Relaxed point defects in NbMg2Li3O6 (Fddd)

Each is one defect in a periodic cell, named by the atoms that it adds and removes. Nearby atoms may have rearranged, and its site needn't be the most stable one. Unless it was free, the lattice is the bulk crystal's, which may come from another functional.

O in place of one Mg atom (Li24Mg15Nb8O49, charge -2), loosely relaxed in r2SCAN:
96
Lattice="0 -4.3119 -8.872 5.8805 -8.6238 0 -5.8805 -8.6238 0" pbc="T T T"
Li -0.751 -18.463 -8.274
Li -3.65 -13.938 -8.255
Li 2.235 -13.932 -8.255
Li -0.719 -9.618 -8.269
O 5.243 -11.946 -8.16
O 2.241 -16.267 -8.057
O -0.775 -16.074 -8.085
Mg -0.717 -14.017 -8.083
O -0.665 -11.942 -8.109
O -3.743 -11.782 -8.131
O 2.134 -11.782 -8.09
Mg -3.68 -9.73 -8.069
Mg 2.24 -9.712 -8.123
O 2.296 -7.63 -8.088
Mg -0.735 -5.366 -8.135
O -0.802 -7.441 -8.026
Li 3.7 -11.875 -6.805
Li 0.748 -16.218 -6.652
O -2.198 -14.147 -6.668
O 3.645 -14.138 -6.684
Li -2.227 -11.88 -6.714
Nb 0.718 -11.841 -6.661
O 0.742 -9.833 -6.663
O -2.194 -9.553 -6.66
O 3.678 -9.548 -6.671
O 0.753 -18.455 -6.648
Nb -2.192 -16.168 -6.641
O 0.727 -13.858 -6.65
Nb -5.146 -11.866 -6.573
Nb -2.197 -7.529 -6.614
Li 0.734 -7.476 -6.628
O 0.729 -5.267 -6.648
O 5.066 -11.749 -5.444
O -3.654 -11.952 -5.328
Mg -0.717 -18.335 -5.232
O -0.796 -16.23 -5.223
O 2.275 -16.054 -5.198
Mg -3.676 -14.003 -5.22
Mg 2.193 -14.004 -5.226
O 2.106 -11.939 -5.218
O -0.671 -11.763 -5.214
Mg -0.743 -9.706 -5.219
O -0.812 -7.652 -5.189
O 2.285 -7.47 -5.221
Li -0.74 -14.01 -5.054
Li 2.208 -9.66 -5.073
Li -3.711 -9.796 -5.027
Li -0.702 -5.225 -4.963
Li 3.589 -11.799 -3.986
Li 0.725 -16.194 -3.765
Li -2.29 -11.854 -3.831
Li 0.78 -7.526 -3.761
O -2.266 -14.08 -3.671
O 0.8 -13.916 -3.656
O 0.67 -9.782 -3.667
O -2.132 -9.638 -3.651
O 3.749 -9.605 -3.688
O -5.159 -9.546 -3.693
O -2.279 -5.474 -3.667
O 0.82 -5.503 -3.673
Mg 0.734 -11.853 -3.645
Mg -2.209 -7.551 -3.636
Mg 3.69 -7.548 -3.605
O -0.632 -3.14 -3.108
Li -3.666 -9.888 -2.273
Nb 5.266 -9.833 -2.319
Li -0.711 -5.282 -2.254
Nb 2.139 -5.279 -2.286
O -0.713 -16.379 -2.233
Li -0.767 -14.041 -2.2
Nb 2.211 -14.008 -2.213
O 2.221 -11.984 -2.223
O -0.688 -11.719 -2.196
Nb -0.72 -9.703 -2.208
Li 2.287 -9.599 -2.212
O -0.74 -7.697 -2.206
O -3.65 -7.378 -2.209
O 2.234 -7.415 -2.207
O -3.575 -11.988 -2.147
O -0.613 -3.228 -1.635
Mg 0.739 -16.21 -0.796
O 0.798 -14.085 -0.789
O -2.248 -13.964 -0.782
Mg -2.129 -11.911 -0.759
O -2.109 -9.805 -0.772
O 3.753 -9.775 -0.814
O -5.154 -9.65 -0.805
O 0.685 -9.606 -0.773
Li 3.72 -7.574 -0.765
Mg 0.773 -7.526 -0.815
O 0.825 -5.482 -0.775
O -2.292 -5.292 -0.76
Mg 3.545 -11.798 -0.697
Li 0.72 -11.891 -0.613
Li -2.214 -7.526 -0.636
Li 0.914 -3.152 -0.552

O in place of one Mg atom (Li24Mg15Nb8O49, charge -4), loosely relaxed in r2SCAN:
96
Lattice="0 -4.3119 -8.872 5.8805 -8.6238 0 -5.8805 -8.6238 0" pbc="T T T"
Li 2.245 -13.95 -8.363
Li -0.749 -18.55 -8.256
Li -0.762 -9.604 -8.242
O 2.189 -16.358 -8.086
O -0.807 -16.057 -8.077
Mg -0.732 -14.005 -8.1
Li -3.778 -13.814 -8.122
O -0.691 -11.946 -8.126
O 5.209 -11.929 -8.113
O -3.79 -11.821 -8.065
O 2.088 -11.77 -8.115
Mg 2.204 -9.713 -8.123
O 2.26 -7.638 -8.102
Mg -0.745 -5.358 -8.128
Mg -3.761 -9.817 -8.019
O -0.818 -7.482 -8.048
O 3.484 -14.263 -6.89
Li 3.618 -11.972 -6.95
O 0.585 -18.498 -6.731
Nb -2.273 -16.124 -6.676
O -2.197 -14.139 -6.674
Li -2.345 -11.844 -6.73
Nb 0.683 -11.848 -6.653
O 0.706 -9.838 -6.677
O -2.19 -9.598 -6.705
Nb -2.296 -7.591 -6.663
Li 0.668 -7.43 -6.657
Li 0.712 -16.062 -6.649
O 0.692 -13.858 -6.64
O 3.623 -9.532 -6.646
O 0.775 -5.335 -6.646
Nb -5.361 -11.863 -6.284
O 4.746 -12.55 -5.655
Mg -0.772 -18.132 -5.312
O -3.618 -12.024 -5.312
O -0.808 -16.153 -5.237
O 2.274 -15.983 -5.197
Mg -3.67 -13.994 -5.227
Mg 2.314 -13.932 -5.234
O 2.073 -11.91 -5.246
O -0.678 -11.767 -5.196
Mg -0.769 -9.701 -5.231
O -0.847 -7.648 -5.208
O 2.281 -7.444 -5.204
Li -0.71 -14.04 -5.059
Li 2.269 -9.821 -5.059
Li -0.616 -5.628 -5.045
Li -3.978 -10.28 -4.462
O 0.071 -2.332 -4.407
Li 4.449 -12.063 -3.914
Li -2.197 -11.935 -3.834
Li 0.693 -15.994 -3.731
O -2.265 -14.059 -3.664
O 0.856 -13.917 -3.663
O 0.707 -9.802 -3.676
O 3.811 -9.535 -3.687
Li 0.803 -7.544 -3.737
O 0.803 -5.48 -3.665
Mg 0.78 -11.869 -3.636
O -2.095 -9.667 -3.637
Mg -2.258 -7.586 -3.622
Mg 3.704 -7.517 -3.569
O -2.231 -5.488 -3.623
O -4.817 -9.129 -3.268
Nb 5.402 -9.87 -2.463
Nb 2.135 -5.249 -2.287
O -0.729 -16.253 -2.194
Nb 2.252 -13.981 -2.167
O -3.565 -11.959 -2.165
O -0.676 -11.726 -2.197
Nb -0.681 -9.712 -2.225
Li 2.384 -9.717 -2.228
O -0.702 -7.719 -2.239
O 2.215 -7.372 -2.21
Li -0.705 -5.22 -2.196
Li -0.75 -14.166 -2.14
O 2.173 -11.966 -2.146
O -3.533 -7.313 -2.055
O -0.729 -3.156 -2.056
Li -3.603 -9.766 -1.971
O 3.792 -9.755 -0.852
O 0.788 -14.083 -0.791
O -2.283 -13.934 -0.769
Mg -2.13 -11.901 -0.769
Mg 3.661 -11.769 -0.758
O -2.079 -9.809 -0.768
O 0.694 -9.596 -0.765
Li 3.75 -7.668 -0.81
Mg 0.762 -7.51 -0.822
O 0.791 -5.441 -0.786
Mg 0.721 -16.227 -0.731
O -5.195 -9.708 -0.737
O -2.247 -5.247 -0.738
Li 0.733 -11.98 -0.608
Li -2.251 -7.516 -0.554
Li 0.706 -3.147 -0.619

O in place of one Mg atom (Li24Mg15Nb8O49, charge +1, atomic moments summing to 0.9 μB), loosely relaxed in r2SCAN:
96
Lattice="0 -4.3119 -8.872 5.8805 -8.6238 0 -5.8805 -8.6238 0" pbc="T T T"
Li -3.635 -14.11 -8.281
Li -0.734 -9.666 -8.258
Li -0.738 -18.364 -8.183
Li 2.184 -14.019 -8.243
O 2.242 -16.232 -8.073
O -0.783 -16.084 -8.067
Mg -0.725 -14.007 -8.084
O -0.66 -11.937 -8.097
O -3.704 -11.779 -8.119
O 2.145 -11.766 -8.1
Mg -3.677 -9.653 -8.083
Mg 2.217 -9.694 -8.074
O 2.279 -7.619 -8.074
O -0.814 -7.465 -8.122
Mg -0.732 -5.387 -8.094
O 5.233 -11.942 -8.022
Li 3.602 -11.946 -6.794
Li 0.743 -16.028 -6.656
O -2.216 -14.147 -6.665
O 3.679 -14.138 -6.668
O 0.744 -13.864 -6.655
Nb -4.968 -11.883 -6.676
Li -2.127 -11.881 -6.657
Nb 0.729 -11.843 -6.66
O 0.739 -9.828 -6.652
O -2.212 -9.55 -6.665
O 0.725 -18.527 -6.596
Nb -2.197 -16.154 -6.634
O 3.706 -9.559 -6.623
Li 0.742 -7.603 -6.631
Nb -2.204 -7.542 -6.639
O 0.696 -5.238 -6.594
O -3.649 -11.961 -5.297
Mg -0.7 -18.235 -5.199
O -0.812 -16.18 -5.189
O 2.273 -16.056 -5.22
Mg -3.686 -14.023 -5.199
Mg 2.224 -13.988 -5.225
O 2.152 -11.923 -5.225
O -0.66 -11.774 -5.219
Mg -0.749 -9.711 -5.216
O -0.815 -7.642 -5.21
O 2.266 -7.471 -5.21
Li -0.752 -13.98 -5.051
Li 2.207 -9.679 -5.09
Li -3.707 -9.769 -4.998
Li -0.709 -5.553 -5.033
O 5.207 -11.791 -4.925
Li 0.762 -16.085 -3.86
Li -2.277 -11.849 -3.801
Li 3.462 -11.738 -3.789
Li 0.759 -7.625 -3.771
O -2.298 -14.04 -3.651
O 0.809 -13.909 -3.657
O 0.659 -9.778 -3.655
O -2.147 -9.647 -3.65
O 3.759 -9.573 -3.658
O -5.218 -9.529 -3.655
O 0.789 -5.553 -3.653
O -2.267 -5.499 -3.652
O 0.089 -3.381 -3.705
Mg 0.717 -11.85 -3.649
Mg -2.244 -7.587 -3.634
Mg 3.614 -7.472 -3.643
O -0.727 -3.138 -2.575
Li -3.704 -9.913 -2.269
Nb 5.204 -9.488 -2.269
O -0.766 -16.201 -2.162
Nb 2.212 -14.007 -2.228
Li -0.753 -13.941 -2.195
O 2.223 -11.968 -2.233
O -0.719 -11.73 -2.195
Nb -0.734 -9.714 -2.203
Li 2.226 -9.7 -2.206
O -0.762 -7.694 -2.197
O -3.683 -7.373 -2.191
O 2.215 -7.376 -2.194
Li -0.744 -5.603 -2.227
Nb 2.178 -5.266 -2.206
O -3.64 -11.978 -2.126
O 3.809 -9.875 -0.853
Mg 0.755 -16.124 -0.756
O -2.272 -13.952 -0.751
O -2.127 -9.804 -0.763
O -5.215 -9.633 -0.795
O 0.677 -9.618 -0.776
Mg 0.761 -7.536 -0.799
O 0.78 -5.437 -0.776
O -2.262 -5.262 -0.784
O 0.821 -14.075 -0.75
Mg -2.149 -11.885 -0.741
Mg 3.589 -11.848 -0.729
Li -2.183 -7.584 -0.658
Li 0.718 -11.866 -0.621
Li 3.649 -7.382 -0.639
Li 0.806 -3.242 -0.565

O in place of one Mg atom (Li24Mg15Nb8O49, charge -1, atomic moments summing to 0.9 μB), loosely relaxed in r2SCAN:
96
Lattice="0 -4.3119 -8.872 5.8805 -8.6238 0 -5.8805 -8.6238 0" pbc="T T T"
Li -0.742 -18.433 -8.262
Li -0.721 -9.655 -8.254
Li -3.647 -13.961 -8.235
Li 2.219 -13.962 -8.231
O 5.247 -11.951 -8.168
O 2.247 -16.262 -8.067
O -0.775 -16.076 -8.079
Mg -0.717 -14.016 -8.08
O -0.664 -11.943 -8.104
O -3.741 -11.787 -8.124
O 2.147 -11.786 -8.089
Mg -3.677 -9.727 -8.067
Mg 2.238 -9.711 -8.113
O 2.289 -7.628 -8.081
O -0.811 -7.451 -8.073
Mg -0.735 -5.371 -8.104
Li 3.685 -11.876 -6.786
Li 0.746 -16.208 -6.658
O -2.199 -14.147 -6.663
O 3.651 -14.148 -6.687
O 0.734 -13.861 -6.653
Li -2.224 -11.877 -6.708
Nb 0.724 -11.842 -6.663
O 0.739 -9.833 -6.662
O -2.198 -9.556 -6.658
O 3.675 -9.544 -6.663
O 0.727 -5.268 -6.651
O 0.746 -18.463 -6.649
Nb -2.192 -16.163 -6.647
Nb -5.145 -11.868 -6.571
Nb -2.198 -7.538 -6.623
Li 0.737 -7.498 -6.628
O 5.059 -11.755 -5.435
O -3.661 -11.95 -5.327
Mg -0.726 -18.331 -5.243
O -0.805 -16.237 -5.206
O 2.275 -16.055 -5.203
Mg -3.685 -14.002 -5.224
Mg 2.207 -13.994 -5.233
O 2.119 -11.93 -5.22
O -0.662 -11.77 -5.212
Mg -0.742 -9.71 -5.22
O -0.813 -7.653 -5.197
O 2.28 -7.468 -5.221
Li -0.75 -13.972 -5.061
Li 2.192 -9.659 -5.09
Li -3.701 -9.809 -5.038
Li -0.7 -5.266 -4.983
Li 3.613 -11.788 -4
Li 0.739 -16.124 -3.822
Li -2.288 -11.854 -3.836
Li 0.772 -7.539 -3.772
O -2.277 -14.063 -3.667
O 0.811 -13.911 -3.659
O 0.665 -9.776 -3.66
O -5.186 -9.581 -3.692
O 3.739 -9.614 -3.672
O -2.254 -5.461 -3.662
O 0.811 -5.516 -3.664
Mg 0.75 -11.841 -3.647
O -2.136 -9.643 -3.648
Mg -2.218 -7.559 -3.638
Mg 3.648 -7.51 -3.639
O -0.393 -3.053 -3.107
Li -3.692 -9.946 -2.286
Nb 5.19 -9.632 -2.283
Nb 2.128 -5.28 -2.277
O -0.717 -16.321 -2.234
Nb 2.216 -13.995 -2.218
Li -0.766 -13.924 -2.205
O 2.26 -11.974 -2.24
O -0.687 -11.725 -2.192
Nb -0.729 -9.709 -2.202
Li 2.238 -9.611 -2.219
O -0.743 -7.692 -2.2
O -3.665 -7.369 -2.217
O 2.248 -7.418 -2.198
Li -0.719 -5.544 -2.205
O -3.583 -11.988 -2.129
O -0.607 -3.343 -1.8
Mg 0.772 -16.172 -0.765
O 0.813 -14.071 -0.79
O -2.249 -13.96 -0.777
O -2.115 -9.804 -0.767
O 3.767 -9.8 -0.828
O -5.197 -9.67 -0.824
O 0.686 -9.616 -0.773
Mg 0.787 -7.548 -0.803
O 0.822 -5.494 -0.767
O -2.276 -5.291 -0.765
Mg -2.138 -11.908 -0.749
Mg 3.567 -11.824 -0.7
Li 3.679 -7.448 -0.695
Li 0.725 -11.868 -0.602
Li -2.215 -7.561 -0.625
Li 0.871 -3.205 -0.526

O in place of one Nb atom (Li24Mg16Nb7O49, charge +1, atomic moments summing to 1.6 μB), loosely relaxed in r2SCAN:
96
Lattice="0 -4.3119 -8.872 5.8805 -8.6238 0 -5.8805 -8.6238 0" pbc="T T T"
Li -0.821 -18.461 -8.322
Li -0.734 -9.707 -8.256
Li 2.21 -13.98 -8.244
Li -3.684 -13.931 -8.21
O 5.097 -11.925 -8.193
O -3.636 -11.837 -8.192
O 2.246 -16.301 -8.06
O -0.786 -16.058 -8.1
Mg -0.752 -13.987 -8.097
O -0.656 -11.925 -8.103
O 2.133 -11.781 -8.112
Mg -3.647 -9.769 -8.078
Mg 2.222 -9.716 -8.109
O 2.278 -7.656 -8.102
O -0.803 -7.458 -8.091
Mg -0.743 -5.373 -8.071
Nb -2.183 -16.179 -6.673
Li 0.744 -15.896 -6.656
O -2.209 -14.155 -6.656
O 3.661 -14.169 -6.658
O 0.737 -13.875 -6.654
Nb 0.746 -11.855 -6.655
Li 3.728 -11.881 -6.659
Li -2.187 -11.832 -6.741
O 0.749 -9.841 -6.657
O -2.19 -9.577 -6.657
O 3.726 -9.58 -6.703
Li 0.743 -7.747 -6.655
O 0.721 -5.413 -6.673
Nb -2.201 -7.555 -6.648
O 0.885 -18.714 -6.495
O -4.805 -11.509 -6.384
Mg -3.697 -14.016 -5.273
O -3.857 -11.797 -5.341
Mg -0.767 -18.402 -5.224
O -0.783 -16.304 -5.236
O 2.268 -16.095 -5.201
Mg 2.217 -14.006 -5.205
O 2.123 -11.941 -5.2
O -0.683 -11.792 -5.219
Mg -0.746 -9.725 -5.217
O -0.8 -7.652 -5.217
O 2.273 -7.476 -5.242
Li -0.77 -13.943 -5.08
O 5.086 -11.843 -5.147
Li 2.199 -9.712 -5.056
Li -0.737 -5.305 -5.111
Li -3.642 -9.58 -4.963
Li 0.714 -16.164 -3.818
Li 0.73 -7.547 -3.829
O -2.291 -14.06 -3.714
Li -2.088 -11.858 -3.676
Li 3.559 -11.863 -3.69
O -5.233 -9.787 -3.662
O 0.67 -9.798 -3.663
O -2.133 -9.622 -3.652
O 3.727 -9.628 -3.657
Mg 3.67 -7.543 -3.678
O 0.813 -5.268 -3.708
Mg 0.669 -3.229 -3.67
O 0.791 -13.945 -3.641
Mg 0.728 -11.871 -3.641
Mg -2.193 -7.535 -3.646
O -2.292 -5.464 -3.639
O -3.67 -11.97 -2.279
O 2.195 -7.384 -2.256
Nb 2.187 -5.36 -2.254
O -0.758 -16.303 -2.196
Li -0.747 -14.051 -2.218
Nb 2.181 -14.034 -2.197
O 2.184 -12.006 -2.195
O -0.737 -11.72 -2.218
Li -3.666 -9.708 -2.199
Nb -0.717 -9.699 -2.214
Li 2.196 -9.726 -2.225
Nb 5.141 -9.699 -2.214
O -0.727 -7.674 -2.23
O -3.669 -7.42 -2.19
Li -0.757 -5.363 -2.233
O -0.772 -3.093 -2.214
O -2.283 -13.927 -0.819
Mg 3.65 -11.864 -0.769
Mg -2.211 -11.846 -0.795
O -2.132 -9.774 -0.788
O 3.727 -9.769 -0.765
O -5.232 -9.633 -0.782
O 0.671 -9.597 -0.782
Li 3.532 -7.585 -0.762
Mg 0.735 -7.527 -0.805
O 0.803 -5.455 -0.804
O -2.271 -5.319 -0.778
Mg 0.749 -16.194 -0.735
O 0.795 -14.119 -0.736
Li -2.098 -7.529 -0.741
Li 0.72 -11.909 -0.605
Li 0.727 -3.212 -0.612

O in place of one Nb atom (Li24Mg16Nb7O49, charge -1, atomic moments summing to 1.7 μB), loosely relaxed in r2SCAN:
96
Lattice="0 -4.3119 -8.872 5.8805 -8.6238 0 -5.8805 -8.6238 0" pbc="T T T"
Li -3.604 -13.754 -8.264
O 5.036 -11.912 -8.264
Li 2.188 -14.016 -8.247
O -3.628 -11.799 -8.228
Li -0.764 -9.748 -8.241
Li -0.68 -18.525 -8.121
O 2.281 -16.247 -8.114
O -0.829 -16.029 -8.082
Mg -0.755 -13.984 -8.074
O -0.651 -11.918 -8.099
O 2.12 -11.768 -8.092
Mg 2.22 -9.716 -8.083
O 2.25 -7.653 -8.078
O -0.788 -7.407 -8.079
Mg -0.784 -5.297 -8.091
Mg -3.733 -9.813 -8.015
Li 3.701 -11.894 -6.785
O 0.732 -18.245 -6.664
Nb -2.228 -16.152 -6.651
Li 0.721 -16.224 -6.669
O -2.246 -14.12 -6.666
O 3.64 -14.136 -6.678
Li -2.417 -11.848 -6.657
O -2.181 -9.55 -6.665
Nb -2.238 -7.542 -6.674
O 0.717 -13.854 -6.64
Nb 0.712 -11.855 -6.641
O 0.734 -9.823 -6.643
O 3.66 -9.556 -6.632
Li 0.718 -7.788 -6.646
O 0.56 -5.059 -6.485
O -5.503 -12.244 -6.352
Mg -0.668 -18.345 -5.3
O 5.281 -11.947 -5.293
O -0.829 -16.229 -5.212
O 2.283 -16.045 -5.219
Mg 2.214 -13.994 -5.217
Mg -3.652 -13.89 -5.213
O 2.154 -11.926 -5.21
O -0.636 -11.761 -5.179
Li -3.737 -9.902 -5.199
Mg -0.752 -9.698 -5.209
O -0.799 -7.613 -5.216
O 2.239 -7.395 -5.225
Li 2.252 -9.793 -5.073
Li -0.731 -14.022 -5.049
O -3.569 -11.892 -5.048
Li -0.774 -5.497 -4.974
Li 0.74 -16.184 -3.824
Li -2.14 -11.83 -3.757
Li 0.75 -7.52 -3.813
O 0.807 -13.925 -3.656
Li 3.574 -11.878 -3.68
O -5.212 -9.804 -3.683
O 3.762 -9.659 -3.705
Mg 3.661 -7.557 -3.668
Mg -2.208 -7.548 -3.663
O -2.271 -5.465 -3.653
Mg 0.822 -3.22 -3.689
O -2.257 -14.105 -3.631
Mg 0.743 -11.863 -3.631
O 0.684 -9.783 -3.647
O -2.116 -9.606 -3.642
O 0.812 -5.298 -3.644
O -0.736 -3.111 -2.269
O -0.729 -16.329 -2.249
Li -0.739 -14.049 -2.193
Nb 2.19 -14.049 -2.189
O -3.674 -11.991 -2.174
O 2.209 -12.004 -2.22
O -0.73 -11.712 -2.201
Li -3.661 -9.664 -2.224
Nb -0.723 -9.691 -2.21
Li 2.208 -9.714 -2.211
Nb 5.165 -9.702 -2.241
O -0.732 -7.675 -2.215
O -3.687 -7.416 -2.24
O 2.21 -7.413 -2.219
Nb 2.21 -5.375 -2.209
Li -0.728 -5.316 -2.227
O 0.787 -14.09 -0.787
O -2.278 -13.928 -0.773
Mg -2.201 -11.853 -0.763
Mg 3.684 -11.864 -0.793
O -2.132 -9.774 -0.783
O 3.727 -9.803 -0.826
O -5.227 -9.638 -0.768
O 0.672 -9.601 -0.764
Mg 0.74 -7.535 -0.786
O 0.803 -5.478 -0.773
O -2.263 -5.301 -0.79
Mg 0.726 -16.175 -0.663
Li -2.168 -7.497 -0.652
Li 3.619 -7.54 -0.696
Li 0.721 -11.91 -0.606
Li 0.757 -3.168 -0.595

O in place of one Nb atom (Li24Mg16Nb7O49, charge -3), loosely relaxed in r2SCAN:
96
Lattice="0 -4.3119 -8.872 5.8805 -8.6238 0 -5.8805 -8.6238 0" pbc="T T T"
O -3.594 -11.812 -8.26
Li -0.758 -9.7 -8.256
Li 2.214 -14.015 -8.25
O 5.043 -11.878 -8.241
O 2.278 -16.235 -8.142
O -0.83 -16.021 -8.082
Mg -0.752 -13.99 -8.075
Li -3.733 -13.7 -8.086
O -0.626 -11.929 -8.118
O 2.128 -11.76 -8.094
Mg 2.221 -9.703 -8.079
O 2.267 -7.657 -8.07
O -0.816 -7.46 -8.109
Li -0.634 -18.512 -8.031
Mg -3.799 -9.896 -7.959
Mg -0.706 -5.299 -8.007
Li 3.663 -11.897 -6.785
O 0.723 -18.175 -6.652
Li 0.71 -16.299 -6.669
O 3.629 -14.164 -6.69
O 0.735 -9.829 -6.65
O -2.19 -9.572 -6.674
Nb -2.264 -7.573 -6.703
Nb -2.232 -16.14 -6.628
O -2.205 -14.124 -6.639
O 0.723 -13.848 -6.648
Li -2.55 -11.848 -6.648
Nb 0.701 -11.845 -6.646
O 3.667 -9.551 -6.624
Li 0.702 -7.53 -6.636
O 0.73 -5.487 -6.604
O -0.219 -3.731 -6.37
Mg -0.621 -18.309 -5.311
Mg -3.711 -13.824 -5.274
Li -3.799 -9.993 -5.276
O -0.826 -16.198 -5.186
O 2.29 -16.034 -5.225
Mg 2.216 -13.997 -5.226
O 2.16 -11.935 -5.226
O -0.612 -11.752 -5.172
Mg -0.742 -9.688 -5.223
O -0.816 -7.632 -5.223
O 2.275 -7.448 -5.188
O 5.172 -11.795 -5.15
Li 2.264 -9.75 -5.076
Li -0.675 -5.533 -5.133
Li -0.743 -14.031 -5.048
O -3.569 -11.894 -5.027
Li 0.768 -16.193 -3.824
Li 3.643 -11.92 -3.775
Li -2.169 -11.819 -3.828
Li 0.763 -7.527 -3.817
O 0.819 -13.92 -3.66
O -5.194 -9.757 -3.651
O 0.704 -9.786 -3.653
O 3.772 -9.622 -3.678
Mg -2.189 -7.54 -3.683
O -2.257 -5.464 -3.674
Mg 0.862 -3.186 -3.737
O -2.246 -14.112 -3.614
Mg 0.763 -11.864 -3.634
O -2.096 -9.596 -3.642
Mg 3.674 -7.545 -3.646
O 0.807 -5.284 -3.647
O -3.68 -7.413 -2.28
Li -0.713 -5.302 -2.267
O -0.713 -3.091 -2.261
O -0.723 -16.306 -2.214
Li -0.725 -14.086 -2.168
Nb 2.219 -14.053 -2.184
O 2.228 -12 -2.24
O -0.714 -11.718 -2.201
Nb -0.717 -9.697 -2.214
Li 2.226 -9.723 -2.221
Nb 5.167 -9.691 -2.218
Li -3.657 -9.641 -2.209
O -0.712 -7.675 -2.229
O 2.214 -7.4 -2.213
Nb 2.218 -5.349 -2.225
O -3.679 -11.979 -2.142
O 0.803 -14.091 -0.795
O -2.278 -13.922 -0.772
Mg 3.688 -11.854 -0.807
O -2.11 -9.782 -0.791
O 3.735 -9.797 -0.807
O -5.22 -9.63 -0.761
O 0.691 -9.596 -0.771
Mg 0.753 -7.526 -0.795
O 0.808 -5.476 -0.776
O -2.228 -5.284 -0.831
Mg -2.192 -11.851 -0.749
Li 3.627 -7.53 -0.67
Mg 0.767 -16.182 -0.611
Li 0.718 -11.942 -0.587
Li -2.192 -7.538 -0.596
Li 0.766 -3.155 -0.592

O in place of one Nb atom (Li24Mg16Nb7O49, charge -5), loosely relaxed in r2SCAN:
96
Lattice="0 -4.3119 -8.872 5.8805 -8.6238 0 -5.8805 -8.6238 0" pbc="T T T"
Li 2.276 -13.947 -8.267
O 5.029 -11.853 -8.309
O -3.591 -11.827 -8.271
Li -0.755 -9.704 -8.265
O 2.268 -16.278 -8.157
O -0.818 -15.994 -8.089
Mg -0.742 -13.976 -8.076
Li -3.787 -13.75 -8.109
O -0.627 -11.929 -8.123
O 2.115 -11.757 -8.116
Mg 2.256 -9.714 -8.106
O 2.303 -7.68 -8.121
O -0.837 -7.58 -8.132
Li -0.633 -18.594 -8.026
Mg -3.798 -9.912 -7.951
Mg -0.619 -5.111 -7.874
O 0.726 -18.16 -6.652
Li 0.712 -16.285 -6.694
O 3.619 -14.213 -6.735
O 0.743 -13.856 -6.668
Li -2.496 -11.833 -6.658
Nb 0.752 -11.849 -6.654
Li 4.074 -11.779 -6.665
O 0.755 -9.832 -6.66
O -2.197 -9.606 -6.67
O 3.67 -9.5 -6.65
Nb -2.243 -7.584 -6.74
Li 0.714 -7.524 -6.717
O 0.805 -5.699 -6.74
Nb -2.268 -16.103 -6.638
O -2.191 -14.097 -6.638
O -0.318 -3.906 -5.653
Mg -3.838 -13.751 -5.404
Mg -0.628 -18.215 -5.307
Li -3.795 -9.97 -5.264
O -0.823 -16.161 -5.205
O 2.297 -16.049 -5.229
Mg 2.237 -14.017 -5.241
O 2.103 -11.966 -5.192
O -0.618 -11.755 -5.191
Mg -0.743 -9.71 -5.237
O -0.821 -7.673 -5.23
O 2.298 -7.49 -5.174
Li -0.569 -5.657 -5.21
Li -0.763 -14.024 -5.062
Li 2.311 -9.737 -5.064
O -3.548 -11.866 -5.033
O 4.805 -11.435 -4.91
Mg 0.683 -3.212 -3.946
Li 0.759 -16.206 -3.811
Li -2.183 -11.826 -3.837
Li 0.803 -7.511 -3.817
O 0.813 -13.938 -3.663
Li 3.573 -11.984 -3.707
O 0.698 -9.795 -3.657
O -5.195 -9.745 -3.651
Mg -2.196 -7.55 -3.703
O -2.27 -5.476 -3.668
O -2.224 -14.089 -3.61
Mg 0.74 -11.883 -3.636
O -2.09 -9.602 -3.641
O 3.722 -9.529 -3.619
Mg 3.688 -7.51 -3.64
O 0.808 -5.354 -3.648
O -0.686 -16.294 -2.263
O -3.675 -7.426 -2.283
Li -0.712 -5.286 -2.267
Nb 2.218 -5.299 -2.27
Nb 2.209 -14.085 -2.185
O -3.674 -11.963 -2.166
O 2.211 -12.023 -2.235
O -0.705 -11.711 -2.2
Li -3.697 -9.739 -2.248
Nb -0.714 -9.69 -2.219
Nb 5.158 -9.698 -2.213
Li 2.241 -9.622 -2.227
O -0.715 -7.672 -2.24
O 2.214 -7.386 -2.216
O -0.703 -3.102 -2.203
Li -0.732 -14.155 -2.147
O 0.803 -14.086 -0.794
O -2.273 -13.913 -0.8
Mg -2.167 -11.862 -0.753
Mg 3.676 -11.859 -0.808
O -2.099 -9.788 -0.803
O 3.711 -9.813 -0.825
O -5.213 -9.628 -0.788
O 0.693 -9.571 -0.784
Mg 0.754 -7.499 -0.807
O 0.817 -5.464 -0.789
O -2.236 -5.307 -0.837
Li 3.681 -7.496 -0.659
Mg 0.72 -16.187 -0.603
Li 0.721 -11.971 -0.579
Li -2.203 -7.563 -0.599
Li 0.736 -3.138 -0.607
